Relaxed surfaces of Cs2Ba2TiNb2O10 (Cmcm)

Miller indices refer to the conventional cell with roughly a = 5.7 Å, b = 5.7 Å, c = 32.3 Å. A slab's termination, or an adsorbate's site, needn't be the most stable one. Unless it was free, the lattice is the bulk crystal's, which may come from another functional.

A (001) slab (4 Ba, 4 Cs, 4 Nb, 20 O and 2 Ti atoms), relaxed in r2SCAN:
34
Lattice="4.0898 0 0 -0.0153 4.0898 0 0 0 45.3435" pbc="T T F"
Cs 0.999 3.079 8.179
O 3.093 0.993 8.784
Nb 2.989 1.097 10.609
O 1.068 0.991 10.756
O 3.088 3.019 10.756
O 3.117 0.969 12.751
Ba 0.98 3.098 12.757
O 1.117 0.992 14.715
Ti 2.964 1.122 14.715
O 3.086 2.969 14.715
O 3.118 0.969 16.682
Ba 0.981 3.097 16.676
O 1.07 0.99 18.673
O 3.089 3.017 18.673
Nb 2.989 1.097 18.821
O 3.095 0.992 20.65
Cs 1.003 3.076 21.248
Cs 3.072 1.014 24.096
O 0.98 3.098 24.694
Nb 1.086 2.993 26.522
O 0.986 1.073 26.671
O 3.005 3.1 26.671
Ba 3.094 0.992 28.668
O 0.957 3.121 28.662
O 0.988 1.12 30.628
Ti 1.11 2.968 30.628
O 2.958 3.097 30.628
Ba 3.094 0.992 32.586
O 0.958 3.121 32.593
O 0.987 1.071 34.588
O 3.007 3.099 34.588
Nb 1.086 2.993 34.735
O 0.981 3.097 36.56
Cs 3.075 1.011 37.165

A (110) slab (12 Ba, 12 Cs, 12 Nb, 60 O and 6 Ti atoms), relaxed in r2SCAN:
102
Lattice="4.0898 0 0 0 31.8109 0 0 0 30.8067" pbc="T T F"
O 3.168 2.594 7.599
O 3.168 13.312 7.599
O 3.206 6.118 7.964
O 3.206 9.788 7.964
Nb 2.987 4.207 8.343
Nb 2.987 11.699 8.343
Ti 2.95 7.953 8.422
O 1.107 4.251 8.454
O 1.189 7.953 8.458
O 1.107 11.654 8.454
Cs 0.999 1.548 9.559
Cs 0.999 14.358 9.559
O 3.132 4.02 10.281
O 3.125 7.953 10.307
O 3.132 11.886 10.281
Ba 0.996 6.048 10.41
Ba 0.996 9.858 10.41
O 3.095 1.895 12.14
O 3.095 14.01 12.14
Cs 3.053 17.636 12.172
Cs 3.053 30.081 12.172
Nb 3 3.71 12.307
O 1.083 3.905 12.3
O 3.108 5.974 12.334
O 3.108 9.931 12.334
O 1.083 12.001 12.3
Nb 3 12.196 12.307
O 1.125 7.953 12.389
Ti 2.98 7.953 12.44
O 0.96 19.975 12.515
O 0.96 27.741 12.515
Ba 3.061 21.886 12.608
O 0.94 23.858 12.557
Ba 3.061 25.83 12.608
Cs 1.006 1.363 14.293
O 3.112 3.84 14.284
Ba 1 5.916 14.3
O 3.124 7.953 14.313
Ba 1 9.989 14.3
O 3.112 12.065 14.284
Cs 1.006 14.542 14.293
O 0.972 17.826 14.293
O 0.972 29.89 14.293
Nb 1.032 19.672 14.387
Ti 1.07 23.858 14.437
Nb 1.032 28.044 14.387
O 3.002 19.852 14.467
O 0.955 21.873 14.509
O 2.952 23.858 14.469
O 0.955 25.844 14.509
O 3.002 27.865 14.467
O 1.058 3.946 16.339
O 3.104 5.967 16.298
O 1.107 7.953 16.338
O 3.104 9.938 16.298
O 1.058 11.959 16.339
Nb 3.027 3.767 16.419
Ti 2.989 7.953 16.37
Nb 3.027 12.139 16.419
O 3.087 1.921 16.514
O 3.087 13.985 16.514
Cs 3.054 17.268 16.514
O 0.948 19.746 16.522
Ba 3.059 21.822 16.507
O 0.935 23.858 16.493
Ba 3.059 25.895 16.507
O 0.948 27.971 16.522
Cs 3.054 30.448 16.514
Ba 0.998 5.981 18.198
O 3.119 7.953 18.249
Ba 0.998 9.924 18.198
O 3.099 4.07 18.292
O 3.099 11.836 18.292
Ti 1.079 23.858 18.367
O 2.934 23.858 18.417
Nb 1.059 19.615 18.5
O 2.976 19.81 18.506
O 0.951 21.88 18.473
O 0.951 25.837 18.473
O 2.976 27.906 18.506
Nb 1.059 28.101 18.5
Cs 1.006 1.73 18.634
Cs 1.006 14.175 18.634
O 0.964 17.801 18.666
O 0.964 29.916 18.666
Ba 3.063 21.953 20.397
Ba 3.063 25.763 20.397
O 0.927 19.925 20.526
O 0.935 23.858 20.5
O 0.927 27.791 20.526
Cs 3.06 17.453 21.248
Cs 3.06 30.263 21.248
O 2.87 23.858 22.349
O 2.952 20.157 22.353
Ti 1.11 23.858 22.384
O 2.952 27.56 22.353
Nb 1.073 20.112 22.464
Nb 1.073 27.604 22.464
O 0.854 22.023 22.843
O 0.854 25.693 22.843
O 0.891 18.499 23.208
O 0.891 29.217 23.208

A (110) slab (12 Ba, 12 Cs, 12 Nb, 60 O and 6 Ti atoms), relaxed in r2SCAN with the first 34 atoms held:
102
Lattice="4.0898 0 0 0 31.8109 0 0 0 26.7169" pbc="T T F"
O 3.096 2.021 12.303
O 1.07 3.996 12.306
O 3.12 5.988 12.28
O 1.119 7.953 12.305
O 3.12 9.918 12.28
O 1.07 11.909 12.306
O 3.096 13.885 12.303
Cs 3.069 17.329 12.33
Ba 3.091 21.899 12.309
Ba 3.091 25.817 12.309
Cs 3.069 30.387 12.33
Nb 2.993 3.85 12.406
Ti 2.967 7.953 12.432
Nb 2.993 12.056 12.406
O 0.989 19.902 12.387
O 0.987 23.858 12.436
O 0.989 27.815 12.387
O 3.086 3.996 14.33
O 3.087 7.953 14.281
O 3.086 11.909 14.33
Nb 1.081 19.755 14.311
Ti 1.107 23.858 14.285
Nb 1.081 27.961 14.311
Cs 1.005 1.424 14.386
Ba 0.984 5.994 14.408
Ba 0.984 9.912 14.408
Cs 1.005 14.482 14.386
O 0.978 17.926 14.414
O 3.005 19.902 14.411
O 0.955 21.893 14.437
O 2.956 23.858 14.412
O 0.955 25.823 14.437
O 3.005 27.815 14.411
O 0.978 29.79 14.414
O 3.177 2.348 7.824
O 3.177 13.558 7.824
Cs 3.085 17.5 8.016
Cs 3.085 30.217 8.016
O 3.195 6.042 8.111
O 3.195 9.863 8.111
O 1.192 7.953 8.348
O 1.113 4.146 8.369
Nb 2.989 4.061 8.389
Ti 2.963 7.953 8.406
O 1.113 11.759 8.369
Nb 2.989 11.845 8.389
O 1 20.003 8.359
Ba 3.09 21.868 8.414
O 0.989 23.858 8.361
Ba 3.09 25.848 8.414
O 1 27.713 8.359
Cs 1.001 1.571 10.008
Cs 1.001 14.334 10.008
O 1.002 17.867 10.157
Nb 1.062 19.701 10.223
Ti 1.093 23.858 10.217
Nb 1.062 28.016 10.223
O 1.002 29.849 10.157
O 3.119 3.986 10.295
Ba 0.996 6.041 10.306
O 3.115 7.953 10.26
Ba 0.996 9.865 10.306
O 3.119 11.919 10.295
O 3.036 19.894 10.318
O 0.984 21.912 10.328
O 2.996 23.858 10.283
O 0.984 25.804 10.328
O 3.036 27.822 10.318
O 1.039 3.989 16.399
O 3.091 6.007 16.389
O 1.078 7.953 16.434
O 3.091 9.899 16.389
O 1.039 11.917 16.399
O 0.956 19.891 16.422
Ba 3.079 21.946 16.411
Ba 3.079 25.77 16.411
O 0.956 27.825 16.422
Nb 3.013 3.795 16.494
Ti 2.982 7.953 16.5
Nb 3.013 12.11 16.494
O 0.959 23.858 16.457
O 3.072 1.961 16.56
O 3.072 13.944 16.56
Cs 3.074 17.477 16.709
Cs 3.074 30.239 16.709
Ba 0.984 5.963 18.302
Ba 0.984 9.943 18.302
Nb 1.085 19.966 18.328
O 2.961 20.052 18.348
Ti 1.111 23.858 18.311
O 2.961 27.665 18.348
Nb 1.085 27.75 18.328
O 3.075 4.098 18.358
O 3.085 7.953 18.356
O 3.075 11.808 18.358
O 2.882 23.858 18.369
O 0.88 21.948 18.606
O 0.88 25.768 18.606
Cs 0.989 1.594 18.701
Cs 0.989 14.311 18.701
O 0.898 18.253 18.893
O 0.898 29.463 18.893

A (113) slab (12 Ba, 12 Cs, 12 Nb, 60 O and 6 Ti atoms), relaxed in r2SCAN:
102
Lattice="4.0898 0 0 0.0458 34.095 0 0 0 27.885" pbc="T T F"
O 1.301 12.969 7.771
Ti 3.046 13.299 8.189
Cs 3.034 2.924 8.25
Cs 1.127 20.322 8.323
O 3.188 15.036 8.628
O 1.101 25.642 8.733
O 1.022 32.436 8.818
O 3.131 8.743 8.901
O 0.978 1.563 9.521
Ba 1.089 10.336 9.489
O 1.122 16.715 9.459
O 3.181 18.627 9.491
Ba 3.17 27.31 9.456
Nb 2.995 16.797 9.633
O 3.111 5.953 9.748
O 3.183 12.455 9.712
O 1.085 22.885 9.757
Nb 1.161 33.819 9.943
O 1.085 29.097 10.175
O 3.085 33.83 10.155
Nb 1.123 24.654 10.251
Nb 3.103 7.637 10.368
O 3.125 24.764 10.574
O 1.087 7.861 10.673
Ba 3.204 31.119 10.75
Ba 1.038 14.147 10.937
O 1.065 26.563 11.342
Cs 1.045 4.692 11.37
O 3.147 9.916 11.354
O 3.12 16.239 11.38
Cs 3.146 21.758 11.478
O 1.031 32.949 11.724
Ti 1.179 28.525 11.88
O 1.129 11.7 11.983
O 3.074 28.415 12.007
Ti 3.038 11.523 12.209
Cs 1.041 18.37 12.37
O 3.125 7.129 12.519
Cs 3.117 1.203 12.587
O 3.136 13.592 12.58
O 1.085 23.888 12.565
O 1.053 30.255 12.73
Ba 3.15 25.866 13.079
Ba 1.027 8.929 13.243
O 1.082 15.347 13.391
O 3.089 32.142 13.508
O 3.1 4.479 13.586
Nb 3.048 15.392 13.645
Nb 1.16 32.309 13.665
O 1.057 21.32 13.798
O 3.105 10.946 13.894
O 1.076 27.564 13.991
O 3.124 17.19 14.087
Nb 3.022 6.201 14.22
Nb 1.134 23.118 14.24
O 1.082 34.031 14.299
O 1.093 6.368 14.377
O 3.1 23.163 14.494
Ba 3.154 29.582 14.642
Ba 1.031 12.645 14.806
O 3.129 8.255 15.155
Cs 1.018 3.212 15.298
O 3.096 14.622 15.32
O 1.045 24.919 15.305
O 1.057 31.381 15.366
Cs 3.141 20.14 15.515
Ti 1.143 26.987 15.676
O 1.107 10.095 15.878
O 3.053 26.81 15.902
Ti 3.003 9.985 16.005
O 3.15 5.561 16.161
Cs 1.036 16.752 16.407
O 3.116 11.947 16.543
O 1.061 22.272 16.505
O 1.034 28.595 16.532
Cs 3.136 33.818 16.515
Ba 3.144 24.363 16.948
Ba 0.978 7.391 17.135
O 3.095 30.649 17.212
O 1.056 13.746 17.311
Nb 1.078 30.873 17.517
Nb 3.058 13.856 17.634
O 1.097 4.68 17.73
O 3.097 9.414 17.71
Nb 3.02 4.692 17.942
O 3.096 15.625 18.128
O 1.07 32.557 18.137
O 0.998 26.056 18.173
Nb 1.186 21.714 18.252
O 3.158 2.852 18.364
Ba 1.012 11.2 18.429
O 1.001 19.883 18.394
O 3.06 21.795 18.426
Ba 3.093 28.174 18.396
O 1.051 29.767 18.984
O 3.159 6.074 19.067
O 3.08 12.868 19.152
O 0.993 23.474 19.257
Cs 1.102 1.491 19.635
Cs 3.055 18.188 19.562
Ti 1.135 25.211 19.696
O 2.88 25.541 20.114

A (201) slab (16 Ba, 16 Cs, 16 Nb, 80 O and 8 Ti atoms), relaxed in r2SCAN with the first 64 atoms held:
136
Lattice="5.7946 0 0 2.8973 31.9416 0 0 0 30.0016" pbc="T T F"
O 2.955 4.109 12.502
O 5.852 4.112 12.472
Nb 4.445 19.935 12.474
O 4.266 22.064 12.667
Ba 7.282 22.07 12.668
O 5.888 8.055 12.796
Ti 4.482 24.021 12.845
O 2.99 8.046 12.894
O 4.266 25.978 13.022
Ba 7.282 25.972 13.022
O 2.955 11.99 13.217
O 5.852 11.992 13.188
Nb 4.445 28.108 13.216
O 4.3 29.929 13.381
Cs 7.251 30.524 13.435
Cs 1.441 1.418 13.692
O 4.392 2.013 13.746
Nb 4.247 3.834 13.911
O 2.84 19.949 13.939
O 5.737 19.952 13.91
Ba 1.41 5.969 14.105
O 4.426 5.963 14.105
O 5.702 23.895 14.233
Ti 4.21 7.92 14.282
O 2.804 23.887 14.331
Ba 1.41 9.871 14.459
O 4.426 9.877 14.46
O 5.737 27.833 14.625
Nb 4.247 12.007 14.653
O 2.84 27.83 14.655
O 4.392 13.828 14.818
Cs 1.441 14.422 14.872
Cs 4.354 17.258 15.129
O 7.197 17.853 15.183
O 2.955 3.851 15.347
Nb 7.343 19.674 15.349
O 5.852 3.848 15.377
Ba 4.385 21.809 15.542
O 7.164 21.803 15.542
O 2.99 7.794 15.671
Ti 7.379 23.761 15.719
O 5.888 7.785 15.768
Ba 4.385 25.712 15.897
O 7.164 25.718 15.897
O 2.955 11.731 16.062
O 5.852 11.729 16.092
Nb 7.343 27.847 16.09
O 7.197 29.668 16.256
Cs 4.354 30.263 16.31
Cs 4.338 1.157 16.567
O 1.495 1.752 16.621
Nb 1.349 3.573 16.786
O 2.84 19.691 16.784
O 5.737 19.688 16.814
O 1.528 5.702 16.979
Ba 4.307 5.708 16.98
O 2.804 23.635 17.108
Ti 1.313 7.659 17.157
O 5.702 23.626 17.206
O 1.528 9.616 17.334
Ba 4.307 9.61 17.334
Nb 1.349 11.746 17.528
O 2.84 27.572 17.5
O 5.737 27.569 17.529
O 3.048 20.613 8.383
Cs 4.196 17.974 8.641
O 2.978 24.417 8.809
O 6.859 18.8 9.051
O 3.027 28.261 9.122
Nb 7.5 20.413 9.577
O 7.006 22.409 9.651
O 5.666 4.489 9.786
Ba 4.403 22.357 9.795
Ti 7.519 24.312 9.987
O 7.024 26.243 10.04
Ba 4.399 26.248 10.132
Cs 4.271 30.78 10.08
O 5.712 8.289 10.196
O 6.975 30.005 10.225
Nb 7.498 28.259 10.348
Cs 4.422 1.823 10.382
O 1.726 2.557 10.509
O 5.66 12.105 10.476
Nb 1.194 4.238 10.988
O 1.698 6.268 11.076
O 2.801 20.234 11.104
O 5.683 20.322 11.078
Ba 4.301 6.229 11.215
Ti 1.18 8.184 11.363
O 1.698 10.121 11.419
O 2.806 24.158 11.436
O 5.665 24.165 11.417
O 1.746 13.859 11.512
Ba 4.299 10.137 11.571
Nb 1.193 12.129 11.696
Cs 4.429 14.608 11.729
O 5.662 28.036 11.743
O 2.801 28.078 11.859
Cs 7.236 17.579 12.007
O 4.307 18.115 12.24
O 1.488 13.565 17.762
Cs 4.353 14.102 17.994
O 2.993 3.603 18.143
O 5.927 3.645 18.258
Cs 7.16 17.072 18.273
Nb 4.601 19.552 18.305
Ba 7.29 21.544 18.43
O 4.049 17.822 18.49
O 2.989 7.523 18.566
O 5.925 7.516 18.585
O 4.096 21.56 18.582
Ti 4.615 23.497 18.638
Ba 7.289 25.452 18.787
O 2.993 11.447 18.897
O 5.906 11.359 18.924
O 4.097 25.413 18.926
Nb 4.6 27.443 19.014
O 5.93 19.575 19.525
O 4.069 29.124 19.493
Cs 7.168 29.858 19.62
Nb 4.091 3.422 19.653
O 4.615 1.675 19.776
O 5.878 23.391 19.805
Cs 1.523 0.901 19.921
Ba 1.396 5.433 19.87
O 4.565 5.438 19.962
Ti 4.07 7.368 20.015
Ba 1.392 9.324 20.207
O 5.923 27.192 20.215
O 4.583 9.272 20.35
Nb 4.09 11.267 20.425
O 2.767 3.42 20.879
O 4.73 12.881 20.951
O 2.816 7.264 21.193
Cs 1.599 13.707 21.361
O 2.746 11.067 21.618
